Relaxed structures from a DFT study of these cases:
- the reaction Co* + Hacac(g) → Co(acac)* + 0.5 H2(g) at the added Co atom (originally bonded to 3 Co) on Co(0001) with an adatom
- the reaction Co(acac)* → Co(acac)(g) at the added Co atom (originally bonded to 3 Co) on Co(0001) with an adatom
- the reaction Co* + Hacac(g) → Co(acac)(g) + 0.5 H2(g) at the added Co atom (originally bonded to 3 Co) on Co(0001) with an adatom
- the etch reaction Co(s) + Hacac(g) → Co(acac)(g) + 0.5 H2(g) of bulk Co (P63/mmc)
- the added Co atom (originally bonded to 3 Co) carrying 1 acac on Co(0001) with an adatom

They can include metastable forms and reference structures, such as a clean host or a free molecule. Learned potentials proposed many of the starting structures, and made any amorphous part.

A slab (C5Co76H7O2, net moment 133.3 μB), relaxed in r2SCAN+rVV10 with the first 25 atoms held:
90
Lattice="12.3167 0 0 6.1583 10.6666 0 0 0 25" pbc="T T F"
Co 0 0 6
Co 2.463 0 6
Co 4.927 0 6
Co 7.39 0 6
Co 9.853 0 6
Co 1.232 2.133 6
Co 3.695 2.133 6
Co 6.158 2.133 6
Co 8.622 2.133 6
Co 11.085 2.133 6
Co 2.463 4.267 6
Co 4.927 4.267 6
Co 7.39 4.267 6
Co 9.853 4.267 6
Co 12.317 4.267 6
Co 3.695 6.4 6
Co 6.158 6.4 6
Co 8.622 6.4 6
Co 11.085 6.4 6
Co 13.548 6.4 6
Co 4.927 8.533 6
Co 7.39 8.533 6
Co 9.853 8.533 6
Co 12.317 8.533 6
Co 14.78 8.533 6
Co 2.485 1.462 7.944
Co 3.723 3.569 7.942
Co 8.607 3.574 7.929
Co 11.101 3.555 7.904
Co 13.576 3.565 7.902
Co 4.944 5.714 7.946
Co 7.38 5.686 7.947
Co 9.855 5.689 7.904
Co 14.763 5.724 7.944
Co 16.022 7.842 7.919
Co 8.635 7.86 7.899
Co 7.401 9.985 7.939
Co 12.334 9.962 7.933
Co 14.795 9.977 7.929
Co 17.248 9.974 7.94
Co 12.33 1.45 7.972
Co 4.958 1.457 7.954
Co 7.382 1.452 7.954
Co 9.855 1.465 7.963
Co 6.171 3.57 7.991
Co 12.323 5.684 7.996
Co 6.165 7.813 7.955
Co 11.068 7.807 8.001
Co 13.542 7.835 7.975
Co 9.866 9.954 7.957
Co 8.596 6.513 9.809
Co 2.475 0.002 9.886
Co 4.932 0.043 9.883
Co 7.386 0.012 9.889
Co 1.24 2.081 9.929
Co 3.712 2.121 9.929
Co 9.877 4.148 9.906
Co 12.319 4.113 9.868
Co 2.461 4.252 9.883
Co 4.941 4.273 9.939
Co 3.688 6.371 9.89
Co 4.915 8.485 9.914
Co 14.748 8.501 9.882
Co 7.343 8.55 9.89
Co 15.974 10.649 9.907
Co 18.437 10.643 9.914
Co 11.061 2.049 9.957
Co 6.161 2.146 10.003
Co 8.589 2.115 9.988
Co 11.059 6.241 10.033
Co 6.182 6.379 10.033
Co 7.418 4.267 10.056
Co 13.485 6.357 10.069
Co 9.847 8.545 10.119
Co 12.243 8.591 10.055
Co 9.058 5.372 11.626
O 12.276 6.542 11.643
C 12.335 7.846 11.966
C 11.103 8.625 11.977
C 9.793 8.094 12.349
H 11.238 9.648 12.323
O 9.587 6.841 12.638
H 14.396 7.806 12.571
H 8.969 10.083 12.662
H 7.797 8.747 12.779
C 13.449 8.247 12.89
H 13.558 9.331 12.936
C 8.823 9.053 12.991
H 13.222 7.873 13.896
H 8.967 9 14.077

A slab (C5Co76H7O2, net moment 133.3 μB), relaxed in r2SCAN+rVV10 with the first 25 atoms held:
90
Lattice="12.3167 0 0 6.1583 10.6666 0 0 0 25" pbc="T T F"
Co 0 0 6
Co 2.463 0 6
Co 4.927 0 6
Co 7.39 0 6
Co 9.853 0 6
Co 1.232 2.133 6
Co 3.695 2.133 6
Co 6.158 2.133 6
Co 8.622 2.133 6
Co 11.085 2.133 6
Co 2.463 4.267 6
Co 4.927 4.267 6
Co 7.39 4.267 6
Co 9.853 4.267 6
Co 12.317 4.267 6
Co 3.695 6.4 6
Co 6.158 6.4 6
Co 8.622 6.4 6
Co 11.085 6.4 6
Co 13.548 6.4 6
Co 4.927 8.533 6
Co 7.39 8.533 6
Co 9.853 8.533 6
Co 12.317 8.533 6
Co 14.78 8.533 6
Co 2.432 1.409 7.948
Co 12.291 1.399 7.916
Co 3.703 3.544 7.94
Co 8.605 3.551 7.898
Co 4.929 5.687 7.947
Co 9.821 5.676 7.897
Co 12.354 5.665 7.948
Co 14.779 5.687 7.943
Co 6.164 7.806 7.927
Co 13.545 7.815 7.92
Co 11.101 7.884 7.921
Co 14.75 9.93 7.946
Co 7.358 9.952 7.937
Co 12.31 9.973 7.94
Co 4.927 1.444 7.95
Co 7.366 1.444 7.958
Co 9.85 1.423 7.952
Co 6.158 3.54 7.958
Co 13.526 3.548 7.974
Co 11.107 3.551 7.973
Co 7.399 5.715 7.967
Co 8.652 7.82 7.973
Co 15.997 7.804 7.955
Co 17.194 9.945 7.953
Co 9.842 9.956 7.963
Co 11.072 6.425 9.673
Co 7.397 0.023 9.917
Co 9.861 0.024 9.934
Co 12.336 0.043 9.903
Co 3.677 2.104 9.913
Co 8.622 2.106 9.934
Co 11.087 2.185 9.948
Co 13.526 2.192 9.909
Co 4.938 4.248 9.914
Co 9.763 4.2 9.902
Co 14.787 4.284 9.88
Co 3.733 6.411 9.884
Co 7.423 8.491 9.889
Co 4.97 8.551 9.902
Co 8.644 10.631 9.908
Co 11.096 10.659 9.898
Co 6.14 2.117 9.993
Co 7.353 4.25 9.953
Co 8.607 6.315 10.04
Co 6.171 6.384 9.956
Co 13.592 6.449 10.037
Co 12.392 8.557 10.044
Co 14.864 8.578 9.957
Co 9.85 8.469 10.164
Co 12.258 4.312 10.305
Co 10.417 5.551 11.687
C 13.06 7.518 11.909
O 10.603 7.578 11.904
C 13.3 6.082 12.034
C 11.789 8.223 12.009
O 12.28 5.192 12.117
H 13.893 8.105 12.293
H 14.781 4.627 12.585
H 10.889 10.066 12.644
H 15.356 6.307 12.672
C 14.499 5.652 12.839
H 12.654 10.019 12.846
C 11.738 9.431 12.907
H 14.236 5.673 13.903
H 11.599 9.092 13.941

A slab (C5Co76H7O2, net moment 134 μB), relaxed in r2SCAN+rVV10 with the first 25 atoms held:
90
Lattice="12.3167 0 0 6.1583 10.6666 0 0 0 25" pbc="T T F"
Co 0 0 6
Co 2.463 0 6
Co 4.927 0 6
Co 7.39 0 6
Co 9.853 0 6
Co 1.232 2.133 6
Co 3.695 2.133 6
Co 6.158 2.133 6
Co 8.622 2.133 6
Co 11.085 2.133 6
Co 2.463 4.267 6
Co 4.927 4.267 6
Co 7.39 4.267 6
Co 9.853 4.267 6
Co 12.317 4.267 6
Co 3.695 6.4 6
Co 6.158 6.4 6
Co 8.622 6.4 6
Co 11.085 6.4 6
Co 13.548 6.4 6
Co 4.927 8.533 6
Co 7.39 8.533 6
Co 9.853 8.533 6
Co 12.317 8.533 6
Co 14.78 8.533 6
Co 2.467 1.425 7.944
Co 7.376 1.419 7.949
Co 8.621 3.584 7.919
Co 13.548 3.559 7.891
Co 4.93 5.679 7.935
Co 6.157 7.846 7.942
Co 11.082 7.84 7.893
Co 16.014 7.844 7.937
Co 7.366 9.96 7.942
Co 14.805 9.97 7.94
Co 17.24 9.984 7.92
Co 4.917 1.405 7.965
Co 9.86 1.453 7.97
Co 12.293 1.455 7.975
Co 3.674 3.567 7.954
Co 6.172 3.561 7.956
Co 11.073 3.559 7.951
Co 7.399 5.725 7.961
Co 9.832 5.707 7.952
Co 12.351 5.713 7.971
Co 14.774 5.719 7.97
Co 8.614 7.819 7.969
Co 13.563 7.814 7.97
Co 9.866 9.969 7.957
Co 12.304 9.975 7.957
Co 9.872 0.001 9.929
Co 12.3 0 9.914
Co 1.239 2.095 9.926
Co 3.729 2.127 9.947
Co 6.142 2.124 9.915
Co 8.63 2.113 9.917
Co 2.463 4.246 9.888
Co 12.343 4.194 9.859
Co 4.917 4.278 9.917
Co 7.393 4.265 9.915
Co 6.191 6.399 9.908
Co 11.052 6.441 9.859
Co 15.985 6.401 9.89
Co 4.922 8.512 9.904
Co 7.422 8.507 9.927
Co 9.841 8.541 9.937
Co 12.317 8.543 9.894
Co 14.749 8.527 9.916
Co 13.551 10.649 9.925
Co 8.627 10.659 9.91
Co 4.928 0 10.001
Co 9.821 4.227 9.978
Co 11.08 2.146 10.084
Co 8.649 6.368 10.069
Co 13.548 6.386 10.217
Co 11.147 4.994 11.716
O 12.901 6.001 12.132
H 15.426 6.441 12.821
H 14.553 7.96 12.833
C 13.369 6.266 13.307
C 14.66 7.007 13.362
O 10.812 4.798 13.561
H 14.989 7.188 14.383
C 12.716 5.888 14.479
C 11.501 5.192 14.558
H 13.192 6.158 15.41
C 10.923 4.86 15.9
H 10.791 3.779 15.972
H 9.929 5.305 15.978
H 11.545 5.208 16.721

A molecule (C5CoH7O2, net moment 2 μB), relaxed in r2SCAN+rVV10:
15
C5CoH7O2
Co 2.206 1.337 0.6
O 2.124 -0.495 0.563
C 0.945 -0.912 0.244
C 0.799 -2.406 0.224
C -0.165 -0.104 -0.071
C -0.303 1.297 -0.094
C -1.634 1.902 -0.433
O 0.626 2.158 0.158
H -0.211 -2.721 -0.029
H 1.068 -2.81 1.202
H 1.499 -2.83 -0.498
H -1.067 -0.65 -0.315
H -1.962 2.543 0.388
H -2.395 1.15 -0.626
H -1.53 2.541 -1.312

A molecule (C5CoH7O2), relaxed in r2SCAN+rVV10:
15
C5CoH7O2
Co 1.895 -1.738 -0.556
O 1.93 -0.546 0.69
C 0.922 0.25 0.857
C 1.082 1.241 1.966
C -0.233 0.206 0.072
C -0.468 -0.676 -0.986
C -1.739 -0.636 -1.774
O 0.38 -1.578 -1.366
H 0.189 1.849 2.089
H 1.931 1.896 1.761
H 1.294 0.723 2.903
H -1.012 0.919 0.302
H -2.428 0.108 -1.383
H -2.221 -1.615 -1.756
H -1.522 -0.403 -2.819
